Relaxed surfaces of Tl2Rh5O10 (Cmcm)

Miller indices refer to the conventional cell with roughly a = 15.3 Å, b = 5.3 Å, c = 12.8 Å. A slab's termination, or an adsorbate's site, needn't be the most stable one. Unless it was free, the lattice is the bulk crystal's, which may come from another functional.

A (001) slab (20 O, 10 Rh and 4 Tl atoms), relaxed in RPBE:
34
Lattice="5.3946 0 0 2.6973 7.7993 0 0 0 27.8111" pbc="T T F"
Tl 4.494 1.456 7.584
O 3.611 2.986 9.545
O 6.314 7.728 9.548
O 0.894 1.465 9.56
O 6.284 4.581 9.606
O 3.596 6.148 9.6
Rh 2.696 4.578 10.507
Rh 5.396 6.149 10.52
Rh 2.703 1.457 10.571
Rh 5.401 3.028 10.555
Rh 2.71 7.695 10.557
O 4.503 1.46 11.515
O 1.806 3.022 11.521
O 4.496 4.604 11.506
O 7.209 6.122 11.498
O 4.495 7.698 11.54
Tl 3.526 5.841 13.843
Tl 0.828 1.959 13.968
O 1.798 0.102 16.271
O 4.511 1.677 16.313
O 1.798 3.195 16.305
O 4.503 4.777 16.29
O 7.2 6.339 16.296
Rh 5.4 6.342 17.24
Rh 5.407 0.105 17.254
Rh 2.698 1.65 17.291
Rh 5.394 3.221 17.304
Rh 2.704 4.771 17.256
O 0.899 1.652 18.211
O 3.587 3.218 18.205
O 3.616 0.071 18.263
O 6.309 4.813 18.266
O 3.591 6.335 18.251
Tl 7.192 6.343 20.227

A (001) slab with O added as an adsorbate (21 O, 10 Rh and 4 Tl atoms), relaxed in RPBE with the first 23 atoms held:
35
Lattice="5.3946 0 0 2.6973 7.7993 0 0 0 27.8111" pbc="T T F"
Tl 4.494 1.456 6.334
O 0.894 1.465 8.31
O 3.611 2.986 8.295
O 6.314 7.728 8.298
O 6.284 4.581 8.356
O 3.596 6.148 8.35
Rh 2.703 1.457 9.321
Rh 5.401 3.028 9.305
Rh 2.696 4.578 9.257
Rh 5.396 6.149 9.27
Rh 2.71 7.695 9.307
O 7.209 6.122 10.248
O 4.503 1.46 10.265
O 1.806 3.022 10.271
O 4.496 4.604 10.256
O 4.495 7.698 10.29
Tl 3.526 5.841 12.593
Tl 0.828 1.959 12.718
O 1.798 0.102 15.021
O 4.503 4.777 15.04
O 7.2 6.339 15.046
O 4.511 1.677 15.063
O 1.798 3.195 15.055
Rh 5.397 0.112 16.023
Rh 2.696 1.646 16.047
Rh 2.693 4.764 16.025
Rh 5.422 6.342 15.992
Rh 5.391 3.225 16.059
O 0.891 1.655 16.949
O 3.579 3.215 16.943
O 3.611 0.089 17.005
O 6.303 4.795 17.007
O 3.623 6.331 17.059
O 3.615 6.328 18.474
Tl 6.373 6.338 19.333

A (001) slab with O added as an adsorbate (21 O, 10 Rh and 4 Tl atoms), relaxed in RPBE with the first 23 atoms held:
35
Lattice="5.3946 0 0 2.6973 7.7993 0 0 0 27.8111" pbc="T T F"
Tl 4.494 1.456 6.334
O 0.894 1.465 8.31
O 3.611 2.986 8.295
O 6.314 7.728 8.298
O 6.284 4.581 8.356
O 3.596 6.148 8.35
Rh 2.703 1.457 9.321
Rh 5.401 3.028 9.305
Rh 2.696 4.578 9.257
Rh 5.396 6.149 9.27
Rh 2.71 7.695 9.307
O 7.209 6.122 10.248
O 4.503 1.46 10.265
O 1.806 3.022 10.271
O 4.496 4.604 10.256
O 4.495 7.698 10.29
Tl 3.526 5.841 12.593
Tl 0.828 1.959 12.718
O 1.798 0.102 15.021
O 4.503 4.777 15.04
O 7.2 6.339 15.046
O 4.511 1.677 15.063
O 1.798 3.195 15.055
Rh 5.444 0.151 16.025
Rh 2.701 1.646 16.029
Rh 5.371 3.229 16.041
Rh 5.428 6.382 15.995
Rh 2.665 4.715 16.082
O 3.662 0.117 17.01
O 0.898 1.702 16.963
O 3.57 3.158 16.973
O 6.254 4.774 17.013
O 3.894 6.844 17.312
O 3.23 5.675 17.772
Tl 6.423 6.295 19.162

A (001) slab with Cl added as an adsorbate (1 Cl, 20 O, 10 Rh and 4 Tl atoms), relaxed in RPBE with the first 23 atoms held:
35
Lattice="5.3946 0 0 2.6973 7.7993 0 0 0 27.8111" pbc="T T F"
Tl 4.494 1.456 6.334
O 0.894 1.465 8.31
O 3.611 2.986 8.295
O 6.314 7.728 8.298
O 6.284 4.581 8.356
O 3.596 6.148 8.35
Rh 2.703 1.457 9.321
Rh 5.401 3.028 9.305
Rh 2.696 4.578 9.257
Rh 5.396 6.149 9.27
Rh 2.71 7.695 9.307
O 7.209 6.122 10.248
O 4.503 1.46 10.265
O 1.806 3.022 10.271
O 4.496 4.604 10.256
O 4.495 7.698 10.29
Tl 3.526 5.841 12.593
Tl 0.828 1.959 12.718
O 1.798 0.102 15.021
O 4.503 4.777 15.04
O 7.2 6.339 15.046
O 4.511 1.677 15.063
O 1.798 3.195 15.055
Rh 5.402 0.101 16.033
Rh 2.702 1.646 16.039
Rh 5.4 3.221 16.05
Rh 2.698 4.778 16.03
Rh 5.405 6.345 16.017
O 3.595 3.217 16.943
O 3.605 6.334 16.933
O 3.606 0.089 16.96
O 0.906 1.657 16.963
O 6.296 4.795 16.993
Tl 6.343 4.972 19.956
Cl 3.648 4.858 20.962

A (001) slab (20 O, 10 Rh and 4 Tl atoms), relaxed in RPBE with the first 23 atoms held:
34
Lattice="5.3946 0 0 2.6973 7.7993 0 0 0 27.8111" pbc="T T F"
Tl 4.494 1.456 6.334
O 0.894 1.465 8.31
O 3.611 2.986 8.295
O 6.314 7.728 8.298
O 6.284 4.581 8.356
O 3.596 6.148 8.35
Rh 2.703 1.457 9.321
Rh 5.401 3.028 9.305
Rh 2.696 4.578 9.257
Rh 5.396 6.149 9.27
Rh 2.71 7.695 9.307
O 7.209 6.122 10.248
O 4.503 1.46 10.265
O 1.806 3.022 10.271
O 4.496 4.604 10.256
O 4.495 7.698 10.29
Tl 3.526 5.841 12.593
Tl 0.828 1.959 12.718
O 1.798 0.102 15.021
O 4.503 4.777 15.04
O 7.2 6.339 15.046
O 4.511 1.677 15.063
O 1.798 3.195 15.055
Rh 5.406 0.099 16.026
Rh 2.697 1.65 16.037
Rh 2.703 4.777 16.028
Rh 5.404 6.342 15.958
Rh 5.392 3.222 16.05
O 3.601 0.081 17.011
O 0.898 1.652 16.96
O 3.587 3.218 16.954
O 6.294 4.804 17.014
O 3.623 6.335 17.005
Tl 5.447 6.345 19.01
